Relaxed surfaces of SrI2O6H12 (P321)

Miller indices refer to the conventional cell with roughly a = 8.5 Å, c = 4.2 Å. A slab's termination, or an adsorbate's site, needn't be the most stable one. Unless it was free, the lattice is the bulk crystal's, which may come from another functional.

A (01-11) slab (36 H, 6 I, 18 O and 3 Sr atoms), relaxed in r2SCAN+rVV10 with the first 25 atoms held:
63
Lattice="8.5225 0 0 -4.2612 8.4888 0 0 0 26.6503" pbc="T T F"
H 5.246 0.191 11.346
H 0.984 1.678 11.379
O 1.714 5.179 11.362
H 2.315 4.468 11.658
H -1.819 3.721 12.083
O -0.857 3.888 12.096
O 1.272 8.13 12.097
H 2.151 8.471 12.342
H -0.496 3.15 12.623
I 4.261 3.138 12.751
H 5.387 5.441 13.186
O -2.544 6.215 13.185
Sr 0 6.215 13.185
H -3.135 6.989 13.185
I 0 0.802 13.62
H 3.765 0.791 13.748
H 2.151 3.958 14.029
O 3.404 0.052 14.275
H 2.442 0.219 14.288
O 1.272 4.299 14.274
H 2.315 7.961 14.713
H 5.246 2.262 14.992
H 0.984 3.75 15.025
O 1.714 7.25 15.009
H 2.315 6.54 15.304
H 0.736 6.848 8.177
O 1.135 5.974 8.32
H 6.84 1.678 8.439
H 2.065 6.188 8.524
O -0.771 1.951 8.631
H -0.335 1.129 8.913
I 4.264 0.913 8.99
H 5.434 3.317 9.422
O 5.99 4.115 9.433
H 5.371 4.871 9.469
Sr -0.039 4.149 9.667
I 4.189 7.067 9.782
H -0.619 7.27 10.176
H 2.142 1.823 10.345
O 1.321 2.243 10.658
O -0.929 6.476 10.663
H -1.902 6.579 10.667
H 2.32 5.874 11.026
O 5.59 1.674 15.685
H -1.91 5.854 15.657
O -0.937 5.927 15.681
H 6.449 2.044 15.945
H -0.66 5.143 16.193
I 4.17 5.336 16.592
Sr 0.022 8.264 16.76
H -3.132 7.487 16.942
H 1.192 0.548 16.961
O -2.514 8.241 17.004
H 3.896 2.809 17.396
I -0.021 2.955 17.405
O 3.437 1.996 17.666
H 1.964 6.026 17.741
H 2.525 2.283 17.827
O 1.068 6.256 18.056
H 6.86 1.126 18.25
H 0.661 5.388 18.212
O 6.258 0.363 18.273
H 2.383 8.213 18.879

A (10-10) slab (24 H, 4 I, 12 O and 2 Sr atoms), relaxed in r2SCAN+rVV10:
42
Lattice="4.1934 0 0 0 8.5225 0 0 0 28.8846" pbc="T T F"
H 0.77 5.889 8.082
H 2.398 3.688 8.313
I 2.21 8.407 8.427
O 4.153 5.546 8.488
H 3.591 6.354 8.48
H 2.066 2.386 9.069
O 2.165 3.355 9.189
H 3.822 1.097 10.091
H 2.074 6.699 10.186
Sr 0.057 4.24 10.74
O 0.003 1.705 10.757
O 2.137 5.934 10.806
H 0.429 1.123 11.411
H 2.283 6.362 11.67
O 2.144 3.379 12.206
H 2.249 2.415 12.325
O 4.184 5.538 12.929
H 2.061 3.719 13.121
H 0.38 6.413 13.111
I 1.884 8.515 13.265
H 3.832 5.231 13.785
H 0.361 0.97 15.1
I 2.31 4.254 15.62
H 3.814 2.152 15.774
H 2.133 7.98 15.764
O 0.009 1.276 15.956
H 1.945 6.677 16.56
O 2.05 7.641 16.679
H 1.91 2.101 17.214
H 3.765 5.384 17.473
O 2.057 1.673 18.078
O 4.19 5.967 18.127
Sr 4.136 8.501 18.144
H 2.119 2.437 18.699
H 0.372 5.359 18.793
O 2.028 7.617 19.695
H 2.127 6.647 19.815
O 0.041 1.285 20.397
H 0.602 2.093 20.404
I 1.984 4.146 20.457
H 1.795 7.949 20.571
H 3.424 1.627 20.802

A (10-11) slab (36 H, 6 I, 18 O and 3 Sr atoms), relaxed in r2SCAN+rVV10 with the first 27 atoms held:
63
Lattice="8.5225 0 0 4.2612 8.4888 0 0 0 26.4808" pbc="T T F"
O 6.809 5.179 11.03
H 6.372 8.094 11.346
H 6.207 4.561 11.489
H 3.277 0.568 11.677
O 9.379 3.888 11.763
O 7.25 8.13 11.764
H 10.342 3.814 11.913
I 4.261 2.942 12.072
H 9.019 3.057 12.127
H 11.658 6.612 12.188
Sr 8.522 6.215 12.853
O 11.067 6.215 12.853
H 3.135 5.818 13.517
H 4.757 0.883 13.578
I 8.522 0.999 13.633
H 6.08 0.126 13.792
O 5.118 0.052 13.943
O 7.25 4.299 13.941
H 7.538 3.373 14.029
H 6.207 7.868 14.217
H 6.372 4.335 14.36
O 6.809 7.25 14.676
H 2.11 1.677 14.992
H 6.207 6.633 15.135
H 3.277 2.639 15.323
O 2.989 1.713 15.41
O 9.379 5.96 15.409
H 7.568 6.821 7.931
H 1.606 1.666 8.048
O 7.252 5.894 8.002
H 6.29 5.99 8.004
O 9.217 2.016 8.125
H 8.668 1.223 8.161
I 3.98 0.752 8.326
H 3.061 3.297 8.94
O 2.55 4.126 8.95
H 3.182 4.823 9.187
Sr 8.579 4.161 9.318
I 4.235 7.228 9.778
H 8.906 7.32 9.894
H 10.305 6.723 10.137
H 7.462 1.333 10.246
O 7.173 2.257 10.189
O 9.356 6.536 10.287
H 6.271 2.268 10.557
H 6.197 5.81 10.601
H 10.333 5.802 15.55
H 8.961 5.165 15.799
I 4.271 5.196 15.968
Sr 8.513 8.288 16.453
H 11.683 7.536 16.616
H 7.319 0.579 16.751
O 11.056 8.251 16.811
H 4.545 2.788 17.417
I 8.419 3.072 17.386
O 5.049 1.971 17.534
H 1.62 1.209 17.618
H 5.973 2.276 17.616
H 6.478 6.28 17.665
O 2.112 0.385 17.793
H 7.738 5.424 17.849
O 7.436 6.351 17.777
H 1.91 0.161 18.705

A (02-21) slab (48 H, 8 I, 24 O and 4 Sr atoms), relaxed in r2SCAN+rVV10 with the first 37 atoms held:
84
Lattice="8.5225 0 0 -4.2612 11.172 0 0 0 28.7975" pbc="T T F"
H 2.315 10.443 12.14
I 0 4.47 12.42
H 3.765 4.501 12.545
O -0.857 10.038 12.743
H 1.126 2.151 12.76
H 0.984 7.714 12.786
H -1.819 9.875 12.785
O 1.717 1.42 13.014
Sr 4.261 1.42 13.014
H 2.442 4.137 13.242
H 5.246 6.298 13.241
H 1.126 0.689 13.267
O 3.404 3.975 13.285
H -0.496 9.512 13.482
I 4.261 9.542 13.607
H 6.576 3.569 13.887
O 5.533 6.024 14.13
H -2.11 6.426 14.25
O 5.975 2.994 14.399
H 2.151 10.734 14.547
O 1.272 11.136 14.668
H 6.576 2.419 14.91
I 0 7.618 15.191
H 3.765 7.649 15.315
O 3.404 2.014 15.513
H 1.126 5.299 15.53
H 2.442 1.851 15.555
H 0.984 10.862 15.557
O 1.717 4.568 15.784
Sr 4.261 4.568 15.784
H 1.126 3.837 16.037
H 2.442 7.285 16.013
H -3.277 9.446 16.011
O 3.404 7.123 16.055
H 3.765 1.488 16.253
I 0 1.518 16.377
H -1.946 6.717 16.658
H 2.859 9.884 9.047
O 2.225 9.143 9.113
H 2.764 8.345 9.212
I -0.131 0.989 9.489
H -1.637 6.758 9.99
H -3.098 10.131 10.035
H 4.001 1.575 10.077
O -0.725 7.059 10.123
H 2.541 1.017 10.184
O -2.469 9.392 10.173
O 3.477 0.815 10.38
Sr 0.036 9.443 10.388
H -3.007 8.641 10.474
I 4.278 6.248 10.682
H -0.329 6.364 10.682
H 5.181 3.754 10.831
H 6.32 2.724 10.854
H 6.662 0.332 11.047
O 5.363 2.812 11.008
O 1.746 11.071 11.648
H 2.183 7.552 11.809
O 1.37 8.063 11.964
O -2.899 9.094 16.835
H -2.062 9.565 16.968
O 6.009 6.082 17.14
H 6.472 2.891 17.408
O 5.539 3.133 17.557
H -1.874 5.605 17.714
H 5.17 2.335 17.971
I 0.051 10.935 18.121
O 3.292 5.124 18.205
H 4.015 10.772 18.17
H 2.335 4.971 18.298
H 1.294 8.601 18.415
Sr 4.325 7.677 18.451
O 1.819 7.84 18.713
O 3.604 10.1 18.743
H 1.177 7.122 18.88
H 2.697 10.42 18.86
H 3.706 4.807 19.021
H -1.467 9.085 19.389
I -0.166 5.12 19.486
O -1.985 8.294 19.613
H -1.334 7.58 19.725
H 5.942 5.445 20.102
O 5.018 5.749 20.241
H 4.921 5.796 21.197

A (11-21) slab (48 H, 8 I, 24 O and 4 Sr atoms), relaxed in r2SCAN+rVV10 with the first 31 atoms held:
84
Lattice="9.4983 0 0 -1.9721 9.2913 0 0 0 28.8508" pbc="T T F"
H 3.793 5.752 11.952
H 0.889 7.974 12.051
H 6.883 5.919 12.184
H 2.396 1.744 12.273
H 4.444 8.065 12.318
H 1.292 2.808 12.407
Sr 7.405 9.142 12.47
O 1.574 1.943 12.762
H 4.375 1.623 13.678
I 2.569 7.08 13.822
I 6.568 4.199 14.106
H 8.184 2.17 14.245
H 1.016 5.033 14.222
O 6.264 7.733 14.254
H 6.354 6.774 14.397
H 0.507 8.559 14.379
H -0.368 4.395 14.496
O 4.014 1.454 14.566
O 8.766 1.453 14.565
O 0.589 4.228 14.566
O -0.398 8.876 14.565
H 5.644 8.038 14.941
H 4.712 0.969 15.04
H -0.763 8.205 15.173
H 8.267 1.059 15.307
H 4.247 4.03 15.262
H 3.143 5.094 15.396
Sr 1.731 2.137 15.458
O 3.425 4.228 15.751
H 6.227 3.908 16.667
I 6.392 0.074 16.811
I 0.611 8.453 8.048
H -1.295 6.706 8.115
H 2.511 6.621 8.31
H 3.197 8.837 8.326
O 7.534 6.109 8.506
O 4.109 9.019 8.621
O 3.256 6.126 8.695
H 8.088 5.469 8.986
H 5.978 0.583 9.066
H -1.503 9.016 9.224
H 2.817 5.493 9.285
Sr 5.444 7.063 9.586
H 8.846 0.698 9.734
O 7.173 9.068 9.765
H 0.451 8.432 10.633
I 0.549 4.691 10.71
I 4.72 1.968 11.05
H 8.684 2.749 11.195
O 4.465 5.49 11.298
H 8.107 6.303 11.335
H 6.245 0.022 11.444
O 8.228 1.893 11.357
H 7.279 2.116 11.413
H 4.554 4.522 11.379
O 7.213 6.618 11.585
O 0.182 8.445 11.573
O 4.903 8.581 11.63
H 0.623 4.532 17.08
I -1.026 6.632 17.189
H 2.888 7.3 17.305
O 0.795 0.783 17.478
H 4.233 1.365 17.522
O 1.086 3.767 17.472
H -1.267 9.099 17.487
O 3.382 1.836 17.615
O 5.875 3.712 17.551
H 1.484 6.69 17.583
O 2.44 6.529 17.695
H 2.748 1.223 18.022
H 0.13 1.116 18.114
H 6.625 3.355 18.061
H 0.458 3.467 18.168
H 6.109 6.265 18.336
Sr 3.588 4.38 18.365
H 5.008 7.308 18.536
O 5.226 6.383 18.731
I 8.39 2.593 19.868
H 1.263 3.421 20.439
O 2.202 3.674 20.354
H 5.909 3.529 20.496
O 5.129 4.109 20.486
H 5.508 4.998 20.458
H 2.621 3.506 21.202

A (0001) slab (36 H, 6 I, 18 O and 3 Sr atoms), relaxed in r2SCAN+rVV10 with the first 31 atoms held:
63
Lattice="8.5225 0 0 -4.2612 7.3807 0 0 0 27.8752" pbc="T T F"
I 0 4.92 11.788
H 6.207 0.764 11.893
H 1.819 1.623 11.893
H 4.757 4.994 11.893
O 6.809 0 11.987
O 0.857 1.484 11.987
O -3.404 5.897 11.987
H 0.496 2.387 12.081
H -2.442 5.758 12.081
H 1.946 6.617 12.081
I 4.261 2.46 12.186
H 3.135 0.673 13.702
H 6.372 2.379 13.702
H 3.277 4.329 13.702
Sr 0 0 14.084
O 2.544 0 14.084
O -1.272 2.203 14.084
O 2.989 5.177 14.084
H -0.984 3.052 14.466
H 2.11 5.002 14.466
H -1.126 6.707 14.466
I 0 4.92 15.982
H 6.207 0.764 16.087
H 1.819 1.623 16.087
H 4.757 4.994 16.087
O 6.809 0 16.181
O 0.857 1.484 16.181
O -3.404 5.897 16.181
H 0.496 2.387 16.275
H -2.442 5.758 16.275
H 1.946 6.617 16.275
I 4.261 2.46 7.721
H 5.844 0.444 7.966
H 1.724 2.097 7.966
H 5.215 4.839 7.966
H 0.272 2.548 8.35
H -2.191 5.871 8.35
H 1.919 6.342 8.35
O 0.885 1.806 8.362
O -3.14 5.711 8.362
O 2.254 7.244 8.362
H 3.172 0.804 9.499
H 6.24 2.345 9.499
H 3.372 4.232 9.499
Sr 0 0 9.909
O 2.664 0.062 9.874
O 7.137 2.276 9.874
O 2.983 5.042 9.874
H -1.255 3.081 10.401
H 2.22 4.753 10.401
H -0.965 6.927 10.401
I 4.261 2.46 16.66
Sr 0 0 18.162
H 3.066 0.607 18.226
H 6.464 2.352 18.226
H 3.254 4.422 18.226
O -1.182 2.12 18.573
O 3.016 5.297 18.573
O -1.834 7.344 18.573
H -0.854 2.939 19.024
H 2.143 5.172 19.024
H -1.289 6.65 19.024
I 0 4.92 20.145

A (11-20) slab (72 H, 12 I, 36 O and 6 Sr atoms), relaxed in r2SCAN+rVV10 with the first 48 atoms held:
126
Lattice="8.3868 0 0 0 14.7613 0 0 0 28.1837" pbc="T T F"
Sr 0 0 11.961
Sr 4.193 0 11.961
I 2.296 4.92 11.961
I 6.489 4.92 11.961
I 1.898 9.841 11.961
I 6.091 9.841 11.961
H 2.003 2.387 12.457
H 6.196 2.387 12.457
H 2.191 12.374 12.457
H 6.384 12.374 12.457
O 2.097 1.484 12.818
O 6.29 1.484 12.818
O 2.097 13.277 12.818
O 6.29 13.277 12.818
H 2.191 1.623 13.78
H 6.384 1.623 13.78
H 2.003 13.138 13.78
H 6.196 13.138 13.78
H 2.003 6.617 13.907
H 6.196 6.617 13.907
H 2.191 8.145 13.907
H 6.384 8.145 13.907
H 3.812 5.002 14.072
H 8.005 5.002 14.072
H 0.382 9.759 14.072
H 4.575 9.759 14.072
O 0 0 14.506
O 4.193 0 14.506
O 2.097 7.381 14.509
O 6.29 7.381 14.509
O 0 5.177 14.95
O 4.193 5.177 14.95
O 0 9.584 14.95
O 4.193 9.584 14.95
H 0.382 0.673 15.097
H 4.575 0.673 15.097
H 3.812 14.088 15.097
H 8.005 14.088 15.097
H 0.382 4.329 15.238
H 4.575 4.329 15.238
H 3.812 10.433 15.238
H 8.005 10.433 15.238
I 1.898 2.46 16.222
I 6.091 2.46 16.222
Sr 0 7.381 16.222
Sr 4.193 7.381 16.222
I 2.296 12.301 16.222
I 6.489 12.301 16.222
I 6.412 2.192 7.831
I 1.975 12.57 7.831
Sr 4.193 7.381 8.13
H 5.68 4.453 8.29
H 2.706 10.308 8.29
O 2.061 6.156 8.574
O 6.326 8.605 8.574
O 5.38 5.314 8.66
O 3.007 9.447 8.66
H 1.311 6.62 9.011
H 7.076 8.141 9.011
H 2.178 5.37 9.126
H 6.208 9.391 9.126
H 6.306 0.477 9.505
H 2.081 14.285 9.505
H 5.649 5.27 9.598
H 2.738 9.492 9.598
H 4.75 2.31 9.798
H 8.003 2.259 9.775
H 0.384 12.503 9.775
H 3.637 12.452 9.798
H 2.134 1.019 9.948
H 6.253 13.743 9.948
O 0 7.381 9.953
O 2.091 0.116 10.294
O 6.296 14.646 10.294
H 8 6.712 10.55
O 4.193 7.381 10.529
H 0.387 8.049 10.55
O 0.12 2.221 10.618
O 4.166 2.182 10.575
O 8.267 12.54 10.618
O 4.221 12.579 10.575
H 3.944 3.073 10.893
H 4.443 11.688 10.893
H 8.337 3.089 11.021
H 0.05 11.672 11.021
H 3.729 6.745 11.105
H 4.658 8.016 11.105
H 6.401 5.056 16.542
H 1.986 9.705 16.542
H 2.157 4.957 16.869
H 6.23 9.804 16.869
O 6.302 5.9 17.023
O 2.085 8.861 17.023
O 2.091 5.9 17.117
O 6.295 8.861 17.117
H 6.263 5.609 17.967
H 2.124 9.152 17.967
H 2.095 5.927 18.082
H 6.292 8.834 18.082
Sr 0 0 18.267
H 4.448 2.216 18.337
H 3.939 12.545 18.337
H 0.412 2.888 18.535
H 7.975 11.874 18.535
O 0 7.381 18.828
O 4.193 7.381 18.797
O 0.015 2.33 19.22
O 8.372 12.431 19.22
O 2.216 0.071 19.346
O 4.303 1.984 19.271
O 4.084 12.777 19.271
O 6.171 14.69 19.346
H 5.544 0.681 19.383
H 2.774 0.865 19.426
H 4.653 6.746 19.382
H 7.901 6.768 19.411
H 0.486 7.993 19.411
H 3.734 8.015 19.382
H 5.613 13.897 19.426
H 2.843 14.081 19.383
H 7.729 2.899 19.639
H 0.658 11.863 19.639
H 4.614 2.768 19.756
H 3.773 11.994 19.756
I 6.209 4.937 20.287
I 2.178 9.824 20.287

A (20-21) slab (48 H, 8 I, 24 O and 4 Sr atoms), relaxed in r2SCAN+rVV10 with the first 39 atoms held:
84
Lattice="8.5225 0 0 4.2612 11.172 0 0 0 27.7891" pbc="T T F"
H 7.538 3.993 11.778
H 6.372 5.011 11.777
H 6.207 7.436 11.76
H 11.658 9.602 11.752
H 4.757 1.493 12.165
I 8.522 1.621 12.179
O 9.379 6.89 12.238
H 10.342 6.868 12.405
Sr 8.522 9.444 12.509
O 11.067 9.444 12.509
H 6.08 0.848 12.614
O 5.118 0.827 12.78
I 4.261 6.095 12.84
H 9.019 6.223 12.854
H 2.11 2.705 13.242
H 3.277 3.723 13.241
H 1.946 0.28 13.259
H 11.658 9.286 13.267
O 2.989 2.876 13.626
O 6.809 11.018 13.895
O 7.25 7.988 14.164
H 7.397 1.578 14.522
H 7.538 7.141 14.548
H 6.372 8.159 14.547
H 6.207 10.584 14.53
H 4.757 4.641 14.935
I 8.522 4.769 14.949
O 9.379 10.038 15.009
H 10.342 10.016 15.175
Sr 4.261 1.42 15.28
O 6.806 1.42 15.28
H 6.08 3.996 15.384
O 5.118 3.975 15.551
I 4.261 9.243 15.61
H 9.019 9.371 15.624
H 7.397 1.262 16.037
H 1.946 3.428 16.029
H 10.633 5.853 16.012
H 3.277 6.871 16.011
H 5.555 6.664 8.624
O 6.229 5.977 8.734
H 5.742 5.163 8.95
I 4.263 9.259 9.267
H 1.682 3.636 9.424
O 9.274 3.924 9.49
O 2.493 6.238 9.525
H 3.092 7.006 9.568
H 10.169 9.104 9.591
H 8.694 9.638 9.635
I 4.179 2.947 9.925
H 3.004 5.491 9.883
Sr 8.51 6.301 9.88
O 9.259 8.878 9.867
H 8.842 3.19 9.954
H 3.348 0.601 10.324
H 6.474 10.717 10.262
O 7.4 10.834 10.533
H 6.126 8.363 10.558
O 6.787 7.949 11.158
O 7.266 4.858 11.43
O 3.001 6.01 16.37
O 2.51 2.921 16.647
O 3.11 0.066 17.236
H 1.845 2.51 17.24
H 7.575 10.296 17.433
H 2.18 0.18 17.499
O 5.111 1.918 17.796
H 4.599 7.614 17.827
H 7.279 5.272 17.908
I 8.413 8.016 17.853
Sr 4.222 4.506 17.972
H 4.526 1.207 18.108
H 6.019 1.689 18.073
H 7.384 3.802 18.348
O 6.77 4.557 18.322
O 5.057 6.894 18.286
H 5.984 7.196 18.314
I 8.558 1.484 18.606
H 10.114 6.194 18.584
O 10.571 5.432 18.987
H 2.166 2.697 19.634
O 3.081 2.97 19.832
H 10.177 5.33 19.858
H 3.44 2.25 20.358
